Relaxed structures: P6222 TaGe2(10-11) on Fm-3m SrO(100)

1 cell of TaGe2(10-11) on 3 of SrO(100), with [1-210] along [001]; the film is strained by +4.1% and −3.2% in the plane and +0.6% along its normal. The learned potential PET-MAD placed the film on the substrate, for up to three pairs of terminations. DFT then relaxed up to 6 Å on each side of the interface, with the rest of the substrate held and the rest of the film rigid, and the same atoms of each slab alone.

The interface (24 Ge, 21 O, 21 Sr and 12 Ta atoms), relaxed in r2SCAN+rVV10:
78
Lattice="3.6408 3.6408 0 -7.2816 3.6408 0 0 0 44.8" pbc="T T F"
Sr 0 0 6.824
Sr -3.641 3.641 6.824
Sr 0 3.641 6.824
O -1.821 1.816 6.895
O -5.462 5.457 6.895
O -1.821 5.457 6.895
O -0.001 0.001 9.376
Sr -1.82 1.822 9.374
Sr 1.821 1.822 9.374
O -3.642 3.642 9.376
O -0.001 3.642 9.376
Sr -1.82 5.463 9.374
Sr 0 0 11.956
O -1.82 1.82 11.956
O 1.82 1.82 11.956
Sr -3.641 3.641 11.956
Sr 0 3.641 11.956
O -1.82 5.461 11.956
O 0 0 14.53
Sr -1.82 1.82 14.53
Sr 1.82 1.82 14.53
O -3.641 3.641 14.53
O 0 3.641 14.53
Sr -1.82 5.461 14.53
Sr 0 0 17.105
O -1.82 1.82 17.105
O 1.82 1.82 17.105
Sr -3.641 3.641 17.105
Sr 0 3.641 17.105
O -1.82 5.461 17.105
Sr 1.852 1.858 19.644
Sr -1.819 5.476 19.619
O 0.018 0.059 19.715
Sr -1.823 1.816 19.684
O 0.036 3.597 19.677
O -3.656 3.684 19.67
O -1.805 5.534 21.949
O -1.806 1.738 22.179
Sr -3.647 3.615 22.288
Sr -0.141 3.694 22.271
Sr -7.062 3.704 22.359
O 1.948 2.031 22.786
Ge -2.045 1.563 24.283
Ta 2.214 2.402 24.791
Ge -2.769 4.797 24.892
Ta -0.51 3.787 25.638
Ge 0.031 1.191 25.772
Ta -5.261 3.228 26.175
Ge -2.836 2.584 26.638
Ge 1.49 3.703 27.271
Ge -3.97 5.535 27.264
Ge -1.5 4.941 27.961
Ta -0.893 2.428 28.439
Ge -6.359 4.21 28.421
Ta -3.844 3.607 29.104
Ta 2.274 2.94 29.692
Ge 0.401 4.75 29.716
Ge -2.525 5.964 30.282
Ge -0.054 1.669 30.895
Ge -1.881 3.493 30.89
Ge -4.867 4.663 31.503
Ta -4.256 2.183 32.104
Ge 1.222 3.975 32.082
Ta -3.581 6.997 32.708
Ta -1.107 2.676 33.291
Ge -2.96 4.507 33.346
Ge 1.338 2.095 33.926
Ge 0.212 5.078 34.506
Ge -5.304 3.269 34.553
Ge -0.932 0.818 35.221
Ta -4.009 5.58 35.623
Ge -2.172 3.746 35.77
Ta 0.312 3.102 36.293
Ta -4.498 2.397 36.864
Ge -6.292 4.271 37.158
Ge -1.994 1.896 37.616
Ge 2.268 2.786 38.097
Ge -3.074 4.66 38.097

The strained slab of P6222 TaGe2(10-11) alone (24 Ge and 12 Ta atoms), relaxed in r2SCAN+rVV10:
36
Lattice="3.6408 3.6408 0 -7.2816 3.6408 0 0 0 28" pbc="T T F"
Ge -2.026 1.472 7.019
Ge -2.819 4.783 7.612
Ta 2.426 2.687 7.89
Ge 0.109 1.351 8.415
Ta -0.468 3.89 8.454
Ta -5.293 3.299 9.007
Ge -2.803 2.601 9.293
Ge 1.495 3.805 10.17
Ge -3.965 5.6 10.173
Ge -1.51 5.003 10.754
Ge -6.395 4.282 11.235
Ta -0.902 2.527 11.277
Ta -3.871 3.669 11.952
Ta 2.252 2.995 12.566
Ge 0.378 4.822 12.552
Ge -2.542 6.027 13.126
Ge -0.071 1.732 13.739
Ge -1.899 3.556 13.735
Ge -4.884 4.727 14.347
Ta -4.273 2.247 14.948
Ge 1.205 4.038 14.926
Ta -3.598 7.061 15.552
Ta -1.125 2.74 16.135
Ge -2.977 4.57 16.19
Ge 1.321 2.158 16.77
Ge -5.321 3.332 17.397
Ge 0.194 5.141 17.35
Ge -0.949 0.881 18.066
Ta -4.026 5.644 18.467
Ge -2.19 3.809 18.614
Ta 0.294 3.165 19.137
Ta -4.515 2.461 19.708
Ge -6.309 4.334 20.002
Ge -2.011 1.96 20.46
Ge 2.251 2.85 20.942
Ge -3.091 4.724 20.941

The interface (24 Ge, 21 O, 21 Sr and 12 Ta atoms), relaxed in r2SCAN+rVV10:
78
Lattice="3.6408 3.6408 0 -7.2816 3.6408 0 0 0 44.8" pbc="T T F"
Sr 0 0 6.537
Sr -3.641 3.641 6.537
Sr 0 3.641 6.537
O -1.821 1.816 6.608
O -5.462 5.457 6.608
O -1.821 5.457 6.608
O -0.001 0.001 9.088
Sr -1.82 1.822 9.087
Sr 1.821 1.822 9.087
O -3.642 3.642 9.088
O -0.001 3.642 9.088
Sr -1.82 5.463 9.087
Sr 0 0 11.669
O -1.82 1.82 11.669
O 1.82 1.82 11.669
Sr -3.641 3.641 11.669
Sr 0 3.641 11.669
O -1.82 5.461 11.669
O 0 0 14.243
Sr -1.82 1.82 14.243
Sr 1.82 1.82 14.243
O -3.641 3.641 14.243
O 0 3.641 14.243
Sr -1.82 5.461 14.243
Sr 0 0 16.817
O -1.82 1.82 16.817
O 1.82 1.82 16.817
Sr -3.641 3.641 16.817
Sr 0 3.641 16.817
O -1.82 5.461 16.817
O -0.033 0.031 19.422
Sr -1.828 1.801 19.383
Sr 1.809 1.828 19.376
O -3.62 3.616 19.394
O -0.017 3.631 19.414
Sr -1.836 5.477 19.354
O -1.833 5.449 21.746
O 1.797 1.841 21.792
Sr -3.727 3.761 21.924
Sr -0.042 3.604 21.952
O -1.85 1.727 22.146
Sr -3.555 7.203 22.109
Ge -2.113 1.892 24.058
Ge -4.799 2.539 24.724
Ge 1.654 2.246 25.136
Ta -0.492 3.651 25.457
Ta -3.365 4.916 26.043
Ta -0.923 0.686 26.617
Ge -2.884 2.415 26.607
Ge -5.725 3.696 27.003
Ge 0.422 2.967 27.773
Ge -1.414 4.83 27.789
Ge -4.409 6.022 28.395
Ge -1.988 1.659 28.968
Ta -3.845 3.524 28.977
Ta 0.527 1.04 29.59
Ta -0.655 3.994 30.191
Ge -2.511 5.831 30.216
Ge 1.823 3.389 30.795
Ge -2.988 2.735 31.408
Ge -4.815 4.559 31.404
Ge -0.519 2.089 32.016
Ge -1.712 5.042 32.595
Ta -3.549 6.89 32.617
Ta 0.768 4.43 33.208
Ge 1.38 1.936 33.834
Ta -4.04 3.722 33.817
Ge -1.57 3.165 34.433
Ge -2.715 6.157 35.016
Ge -0.964 0.689 35.06
Ge -0.186 5.5 35.814
Ta 0.378 2.985 36.146
Ge -5.078 4.74 36.187
Ta -2.613 4.202 36.782
Ta 3.44 3.496 37.382
Ge -1.723 1.913 37.672
Ge -4.909 2.821 38.097
Ge 1.526 1.833 38.507

The strained slab of P6222 TaGe2(10-11) alone (24 Ge and 12 Ta atoms), relaxed in r2SCAN+rVV10:
36
Lattice="3.6408 3.6408 0 -7.2816 3.6408 0 0 0 28" pbc="T T F"
Ge -2.285 1.874 6.869
Ge -4.866 2.745 7.298
Ge 1.6 2.348 7.768
Ta -0.548 3.751 8.018
Ta -3.393 5.036 8.642
Ta -0.935 0.794 9.241
Ge -2.91 2.544 9.219
Ge -5.748 3.791 9.586
Ge 0.393 3.077 10.353
Ge -1.432 4.942 10.369
Ge -4.433 6.123 10.996
Ge -2.011 1.762 11.579
Ta -3.876 3.626 11.571
Ta 0.499 1.152 12.187
Ta -0.681 4.103 12.784
Ge -2.537 5.94 12.809
Ge 1.797 3.498 13.388
Ge -3.014 2.844 14.002
Ge -4.841 4.668 13.997
Ge -0.545 2.198 14.609
Ge -1.738 5.15 15.188
Ta -3.575 6.999 15.211
Ta 0.742 4.539 15.801
Ge 1.354 2.045 16.428
Ta -4.066 3.83 16.41
Ge -1.596 3.273 17.027
Ge -2.741 6.266 17.609
Ge -0.989 0.797 17.653
Ge -3.853 1.967 18.408
Ta 0.352 3.094 18.739
Ge -5.104 4.849 18.781
Ta -2.639 4.311 19.376
Ta 3.414 3.605 19.976
Ge -1.749 2.022 20.265
Ge -4.935 2.93 20.691
Ge 1.5 1.942 21.1

The interface (24 Ge, 21 O, 21 Sr and 12 Ta atoms), relaxed in r2SCAN+rVV10:
78
Lattice="3.6408 3.6408 0 -7.2816 3.6408 0 0 0 46.08" pbc="T T F"
Sr 0 0 6.881
Sr -3.641 3.641 6.881
Sr 0 3.641 6.881
O -1.821 1.816 6.951
O -5.462 5.457 6.951
O -1.821 5.457 6.951
O -0.001 0.001 9.432
Sr -1.82 1.822 9.431
Sr 1.821 1.822 9.431
O -3.642 3.642 9.432
O -0.001 3.642 9.432
Sr -1.82 5.463 9.431
Sr 0 0 12.012
O -1.82 1.82 12.012
O 1.82 1.82 12.012
Sr -3.641 3.641 12.012
Sr 0 3.641 12.012
O -1.82 5.461 12.012
O 0 0 14.586
Sr -1.82 1.82 14.586
Sr 1.82 1.82 14.586
O -3.641 3.641 14.586
O 0 3.641 14.586
Sr -1.82 5.461 14.586
Sr 0 0 17.161
O -1.82 1.82 17.161
O 1.82 1.82 17.161
Sr -3.641 3.641 17.161
Sr 0 3.641 17.161
O -1.82 5.461 17.161
Sr -1.826 1.81 19.726
O 3.617 3.648 19.702
Sr -5.441 5.433 19.697
Sr -1.778 5.412 19.744
O -3.591 3.583 19.772
O 0.016 3.609 19.799
O -5.468 5.413 22.096
O -1.771 5.38 22.155
Sr -3.532 7.177 22.177
Sr 0.024 3.574 22.458
Sr -3.713 3.727 22.506
O -1.765 1.696 22.722
Ge -1.675 1.55 24.648
Ge -3.604 6.646 25.18
Ge -0.975 5.877 25.451
Ge 1.609 1.667 26.085
Ta -0.257 3.43 26.29
Ta -3.138 4.622 26.894
Ge -2.57 2.106 27.31
Ta -0.646 0.361 27.565
Ge -5.441 3.349 27.937
Ge 0.663 2.673 28.625
Ge -1.179 4.505 28.653
Ge -4.179 5.681 29.268
Ge -1.759 1.357 29.839
Ta -3.579 3.211 29.848
Ta -6.527 4.37 30.458
Ta -0.422 3.696 31.064
Ge -2.277 5.532 31.089
Ge 2.057 3.091 31.668
Ge -2.754 2.437 32.281
Ge -4.582 4.26 32.277
Ge -0.286 1.79 32.889
Ge -1.478 4.743 33.468
Ta -3.316 6.591 33.49
Ta 0.987 4.122 34.068
Ta -3.817 3.437 34.71
Ge 1.612 1.615 34.785
Ge -1.337 2.867 35.285
Ge 2.88 4.02 35.878
Ge -2.539 5.823 35.862
Ge -0.028 5.234 36.737
Ta 0.581 2.702 37.019
Ge -4.937 4.508 37.542
Ta -2.397 3.9 37.618
Ta -3.639 6.819 38.131
Ge -1.505 1.588 38.487
Ge -1.238 6.039 38.972

The strained slab of P6222 TaGe2(10-11) alone (24 Ge and 12 Ta atoms), relaxed in r2SCAN+rVV10:
36
Lattice="3.6408 3.6408 0 -7.2816 3.6408 0 0 0 28" pbc="T T F"
Ge -1.438 0.962 7.002
Ge -3.425 6.292 6.974
Ge -0.928 5.569 7.427
Ge -5.481 5.126 8.058
Ta -0.152 3.144 8.279
Ta -3.086 4.387 8.919
Ge -2.516 1.866 9.298
Ta 3.044 3.721 9.522
Ge -5.383 3.087 9.875
Ge 0.708 2.392 10.6
Ge -1.112 4.249 10.638
Ge -4.133 5.428 11.268
Ge -1.7 1.096 11.789
Ta -3.532 2.958 11.844
Ta -6.47 4.111 12.441
Ta -0.365 3.437 13.047
Ge -2.221 5.274 13.071
Ge 2.114 2.832 13.65
Ge -2.698 2.178 14.264
Ge -4.525 4.002 14.259
Ge -0.229 1.532 14.871
Ge -1.421 4.484 15.451
Ta -3.259 6.333 15.473
Ta 1.044 3.864 16.05
Ta -3.761 3.178 16.693
Ge -5.613 4.997 16.768
Ge -1.28 2.609 17.268
Ge -2.482 5.565 17.845
Ge 2.936 3.761 17.861
Ge 0.029 4.976 18.72
Ta 0.638 2.444 19.002
Ge -4.88 4.25 19.525
Ta -2.34 3.641 19.601
Ta -3.582 6.561 20.113
Ge -1.448 1.329 20.47
Ge -1.181 5.78 20.954
